Relaxed structures from a DFT study of Si on Hf's site next to Zr on Hf's site in HfO2 (Pca21)

They can include metastable forms, forms that only their symmetry keeps from distorting, and reference structures, such as a clean host or a free molecule. Many lattices were held, and may come from another functional. Learned potentials proposed many of the starting structures, and made any amorphous part.

A supercell with the defect (30 Hf, 64 O, 1 Si and 1 Zr atoms, charge -2), relaxed in HSE06:
96
Lattice="10.4922 0 0 0 5.0301 10.1176 5.2461 -10.0602 0" pbc="T T T"
Hf 5.409 -8.884 0.005
Hf 8.039 -6.198 0.03
Hf 13.306 -6.226 0.024
Hf 10.676 -3.857 -0.001
Hf 5.399 -3.838 0.045
Hf 2.811 -1.184 0.003
Hf 8.026 -1.183 0
O 6.65 -0.141 1.188
O 4.04 0.202 1.237
O 6.669 -5.205 1.292
O 11.915 -5.205 1.262
O 4.046 -4.873 1.296
O 9.292 -4.843 1.259
O 1.408 -0.206 1.263
O 9.273 0.175 1.27
O 3.365 -2.222 1.731
O 5.939 -7.893 1.806
O 11.193 -7.876 1.816
O 13.821 -7.223 1.823
O 11.193 -2.856 1.811
O 5.945 -2.85 1.843
O 8.57 -2.183 1.789
O 8.579 -7.188 1.865
Hf 5.073 -6.219 2.548
Hf 10.34 -6.181 2.528
Hf 12.953 -3.838 2.534
Hf 10.312 -1.164 2.543
Hf 2.444 1.144 2.532
Hf 7.683 -3.838 2.565
Hf 5.075 -1.129 2.62
Hf 7.662 1.116 2.555
O 6.728 -0.475 3.616
O 3.617 -0.056 3.642
O 6.455 -5.24 3.808
O 11.725 -5.183 3.774
O 3.838 -4.829 3.806
O 9.082 -4.819 3.777
O 1.134 -0.153 3.795
O 9.117 0.252 3.815
O 12.393 -7.852 4.343
O 12.398 -2.841 4.319
O 9.773 -2.163 4.328
O 15.047 -7.177 4.354
O 7.206 -2.954 4.434
O 4.57 -2.194 4.37
O 1.967 2.158 4.355
O 9.914 -7.001 4.46
Hf 10.664 -3.844 5.049
Si 5.543 1.661 5.043
Hf 8.046 -6.196 5.073
Hf 13.308 -6.175 5.072
Hf 5.43 -3.859 5.094
Hf 2.793 -1.157 5.102
Hf 8.012 -1.154 5.059
Hf 10.648 1.169 5.064
O 6.667 -5.24 6.342
O 11.914 -5.188 6.297
O 14.545 -4.881 6.336
O 9.279 -4.825 6.32
O 11.823 -0.214 6.317
O 9.267 0.18 6.321
O 6.708 -0.304 6.429
O 3.859 0.105 6.433
O 5.983 2.25 6.719
O 5.941 -2.888 6.913
O 11.201 -2.861 6.867
O 3.365 -2.265 6.854
O 8.606 -2.204 6.907
O 0.709 2.158 6.878
O 8.587 2.845 6.857
O 3.315 2.873 6.888
Hf 10.3 -6.195 7.565
Hf 15.575 -6.229 7.601
Hf 12.944 -3.866 7.595
Hf 7.684 -3.847 7.597
Hf 10.303 -1.18 7.591
Hf 5.063 -1.125 7.554
Hf 2.459 1.134 7.574
Zr 7.663 1.136 7.563
O 11.686 -5.221 8.82
O 9.078 -4.839 8.843
O 6.446 -5.215 8.864
O 14.316 -4.859 8.861
O 6.422 -0.171 8.904
O 11.708 -0.193 8.851
O 3.835 0.201 8.916
O 9.068 0.177 8.855
O 7.174 -2.865 9.433
O 12.409 -2.859 9.389
O 4.538 -2.179 9.401
O 9.79 -2.154 9.432
O 1.91 2.175 9.408
O 7.129 2.183 9.385
O 9.777 2.846 9.397
O 4.546 2.856 9.351
Hf 10.659 -3.863 10.109

A supercell with the defect (30 Hf, 64 O, 1 Si and 1 Zr atoms, charge -2), relaxed in PBEsol:
96
Lattice="10.4922 0 0 0 5.0301 10.1176 5.2461 -10.0602 0" pbc="T T T"
Hf 8.041 -6.192 0.019
Hf 13.306 -6.22 0.014
Hf 5.404 -3.842 0.036
O 6.629 -0.162 1.199
O 4.024 0.215 1.236
O 6.653 -5.22 1.293
O 11.9 -5.218 1.265
O 4.03 -4.859 1.292
O 9.275 -4.828 1.266
O 1.393 -0.22 1.266
O 9.257 0.189 1.271
O 3.356 -2.204 1.745
O 5.928 -7.908 1.816
O 11.185 -7.892 1.825
O 13.812 -7.211 1.833
O 11.184 -2.869 1.823
O 8.563 -2.17 1.8
O 8.569 -7.178 1.868
O 5.936 -2.863 1.854
Hf 5.07 -6.214 2.538
Hf 10.335 -6.185 2.524
Hf 12.951 -3.842 2.525
Hf 10.31 -1.161 2.536
Hf 2.445 1.142 2.522
Hf 7.684 -3.844 2.555
Hf 5.074 -1.121 2.6
Hf 7.659 1.113 2.55
O 6.715 -0.461 3.634
O 3.654 -0.013 3.657
O 6.468 -5.247 3.808
O 11.74 -5.205 3.78
O 3.852 -4.818 3.804
O 9.096 -4.813 3.782
O 1.158 -0.173 3.802
O 9.13 0.256 3.814
O 12.409 -2.856 4.331
O 9.784 -2.156 4.339
O 12.405 -7.88 4.359
O 15.054 -7.168 4.36
O 7.215 -2.956 4.438
O 4.572 -2.179 4.374
O 1.969 2.149 4.363
O 9.911 -7.018 4.46
Hf 10.667 -3.851 5.041
Hf 8.047 -6.193 5.064
Hf 13.305 -6.176 5.058
Hf 5.43 -3.86 5.08
Hf 2.796 -1.148 5.085
Hf 8.021 -1.148 5.057
Hf 10.658 1.17 5.057
Si 5.538 1.621 5.066
O 6.651 -5.249 6.342
O 11.898 -5.206 6.302
O 14.529 -4.862 6.334
O 9.264 -4.809 6.322
O 11.823 -0.221 6.322
O 9.265 0.192 6.323
O 6.689 -0.286 6.408
O 3.872 0.134 6.41
O 5.981 2.237 6.751
O 5.935 -2.889 6.916
O 11.193 -2.874 6.878
O 3.357 -2.241 6.866
O 8.594 -2.185 6.92
O 0.705 2.15 6.887
O 3.311 2.885 6.895
O 8.585 2.858 6.864
Hf 5.061 -1.117 7.546
Hf 10.301 -6.184 7.559
Hf 15.572 -6.22 7.591
Hf 7.681 -3.851 7.587
Hf 12.945 -3.869 7.583
Hf 10.305 -1.174 7.586
Hf 2.459 1.135 7.569
Zr 7.665 1.141 7.561
O 11.706 -5.235 8.826
O 9.094 -4.824 8.843
O 6.462 -5.227 8.866
O 14.332 -4.844 8.861
O 6.441 -0.188 8.903
O 11.726 -0.207 8.856
O 3.852 0.213 8.908
O 9.088 0.191 8.86
O 7.181 -2.877 9.442
O 12.419 -2.873 9.4
O 4.547 -2.165 9.409
O 9.799 -2.142 9.441
O 1.92 2.161 9.419
O 7.143 2.167 9.405
O 4.555 2.869 9.362
O 9.786 2.86 9.406
Hf 5.411 -3.857 10.116
Hf 10.662 -3.866 10.099
Hf 10.675 1.167 10.111
Hf 2.813 3.852 10.111
Hf 8.03 3.854 10.111

A supercell with the defect (30 Hf, 64 O, 1 Si and 1 Zr atoms, charge -2), relaxed in RPBE:
96
Lattice="10.4922 0 0 0 5.0301 10.1176 5.2461 -10.0602 0" pbc="T T T"
Hf 8.04 -6.189 0.008
Hf 13.305 -6.216 0.005
Hf 5.408 -3.844 0.028
O 6.608 -0.181 1.194
O 4.006 0.233 1.225
O 6.638 -5.233 1.28
O 11.885 -5.233 1.257
O 4.015 -4.845 1.278
O 9.259 -4.815 1.258
O 1.379 -0.234 1.257
O 9.238 0.205 1.261
O 5.911 -7.925 1.84
O 11.168 -7.911 1.844
O 11.17 -2.884 1.845
O 3.345 -2.185 1.765
O 8.552 -2.158 1.814
O 8.55 -7.159 1.891
O 13.791 -7.192 1.859
O 5.923 -2.879 1.874
Hf 5.068 -6.212 2.53
Hf 10.334 -6.189 2.52
Hf 7.687 -3.848 2.547
Hf 12.952 -3.841 2.517
Hf 10.307 -1.156 2.528
Hf 2.447 1.142 2.515
Hf 5.076 -1.113 2.594
Hf 7.653 1.114 2.55
O 6.726 -0.476 3.629
O 3.68 0.018 3.66
O 6.485 -5.262 3.795
O 11.755 -5.222 3.771
O 3.869 -4.803 3.792
O 9.115 -4.805 3.773
O 1.176 -0.19 3.795
O 9.144 0.269 3.802
O 15.071 -7.15 4.384
O 12.43 -2.872 4.353
O 4.59 -2.158 4.399
O 9.801 -2.141 4.359
O 1.983 2.131 4.386
O 7.174 2.157 4.389
O 9.92 -7.025 4.481
O 7.236 -2.975 4.461
Hf 13.303 -6.175 5.048
Hf 10.67 -3.852 5.033
Hf 8.049 -6.194 5.056
Hf 5.431 -3.861 5.07
Hf 2.802 -1.136 5.074
Hf 8.024 -1.149 5.056
Hf 10.662 1.169 5.051
Si 5.535 1.596 5.062
O 6.633 -5.263 6.33
O 11.884 -5.222 6.295
O 9.25 -4.794 6.311
O 14.512 -4.842 6.324
O 11.818 -0.233 6.315
O 9.255 0.206 6.315
O 6.674 -0.286 6.381
O 3.882 0.168 6.381
O 5.953 2.204 6.765
O 5.918 -2.901 6.936
O 11.176 -2.89 6.9
O 3.335 -2.206 6.895
O 8.578 -2.164 6.948
O 0.687 2.134 6.911
O 3.291 2.907 6.92
O 8.563 2.878 6.888
Hf 10.305 -6.184 7.548
Hf 5.062 -1.107 7.531
Zr 7.664 1.14 7.547
Hf 15.569 -6.216 7.584
Hf 7.68 -3.854 7.579
Hf 12.947 -3.867 7.575
Hf 10.31 -1.17 7.583
Hf 2.463 1.139 7.562
O 11.723 -5.249 8.816
O 9.111 -4.81 8.831
O 11.742 -0.22 8.848
O 9.102 0.211 8.849
O 6.478 -5.24 8.855
O 14.348 -4.828 8.851
O 6.457 -0.2 8.885
O 3.868 0.226 8.889
O 12.435 -2.89 9.422
O 4.564 -2.146 9.431
O 1.936 2.144 9.442
O 7.159 2.152 9.418
O 4.571 2.885 9.379
O 9.803 2.88 9.428
O 7.199 -2.895 9.464
O 9.817 -2.121 9.466
Hf 5.41 -3.857 10.11
Hf 10.662 -3.867 10.09
Hf 10.674 1.166 10.105
Hf 2.813 3.856 10.102
Hf 8.029 3.857 10.103

A supercell with the defect (30 Hf, 64 O, 1 Si and 1 Zr atoms, charge -2), relaxed in r2SCAN:
96
Lattice="10.4922 0 0 0 5.0301 10.1176 5.2461 -10.0602 0" pbc="T T T"
Hf 5.409 -8.887 0
Hf 8.037 -6.194 0.021
Hf 13.304 -6.222 0.017
Hf 5.4 -3.841 0.039
O 6.632 -0.156 1.192
O 4.027 0.216 1.233
O 6.657 -5.216 1.29
O 11.903 -5.215 1.259
O 4.033 -4.863 1.29
O 9.278 -4.829 1.258
O 1.396 -0.218 1.263
O 9.259 0.187 1.267
O 3.36 -2.211 1.741
O 5.93 -7.904 1.817
O 11.187 -7.885 1.824
O 13.811 -7.214 1.837
O 11.186 -2.865 1.822
O 8.563 -2.174 1.797
O 8.57 -7.178 1.874
O 5.937 -2.859 1.856
Hf 5.072 -6.215 2.54
Hf 10.338 -6.179 2.52
Hf 12.953 -3.84 2.525
Hf 10.31 -1.16 2.537
Hf 2.444 1.144 2.525
Hf 7.685 -3.842 2.557
Hf 5.076 -1.121 2.612
Hf 7.659 1.113 2.552
O 6.735 -0.484 3.618
O 3.629 -0.04 3.644
O 6.467 -5.249 3.804
O 11.74 -5.201 3.773
O 3.853 -4.815 3.8
O 9.096 -4.811 3.775
O 1.146 -0.167 3.798
O 9.127 0.261 3.811
O 12.409 -2.853 4.33
O 9.783 -2.157 4.338
O 12.403 -7.869 4.361
O 15.055 -7.167 4.363
O 7.218 -2.964 4.446
O 4.579 -2.181 4.384
O 1.974 2.15 4.366
O 9.919 -7.002 4.467
Hf 10.666 -3.85 5.042
Si 5.547 1.659 5.044
Hf 8.045 -6.192 5.065
Hf 13.309 -6.169 5.06
Hf 5.431 -3.86 5.085
Hf 2.792 -1.152 5.094
Hf 8.02 -1.154 5.058
Hf 10.653 1.169 5.059
O 6.653 -5.25 6.339
O 11.901 -5.204 6.296
O 14.532 -4.865 6.332
O 9.267 -4.812 6.317
O 11.82 -0.222 6.318
O 9.266 0.187 6.317
O 6.695 -0.304 6.412
O 3.864 0.124 6.416
O 5.969 2.236 6.725
O 5.933 -2.894 6.923
O 11.193 -2.872 6.877
O 3.354 -2.247 6.871
O 8.597 -2.192 6.923
O 0.702 2.151 6.889
O 3.307 2.884 6.896
O 8.58 2.859 6.864
Hf 5.061 -1.12 7.546
Hf 10.3 -6.189 7.558
Hf 15.573 -6.223 7.594
Hf 7.682 -3.851 7.59
Hf 12.944 -3.87 7.587
Hf 10.306 -1.177 7.588
Hf 2.46 1.136 7.57
Zr 7.663 1.138 7.556
O 11.699 -5.234 8.82
O 9.09 -4.827 8.839
O 6.458 -5.226 8.862
O 14.328 -4.847 8.858
O 6.432 -0.185 8.901
O 11.721 -0.204 8.851
O 3.845 0.21 8.908
O 9.082 0.188 8.854
O 7.181 -2.875 9.445
O 12.416 -2.87 9.4
O 4.545 -2.169 9.413
O 9.797 -2.144 9.445
O 1.917 2.166 9.419
O 7.136 2.174 9.399
O 4.552 2.864 9.358
O 9.783 2.856 9.405
Hf 10.659 -3.865 10.102
Hf 10.674 1.17 10.111
Hf 2.812 3.851 10.114
Hf 8.026 3.852 10.112
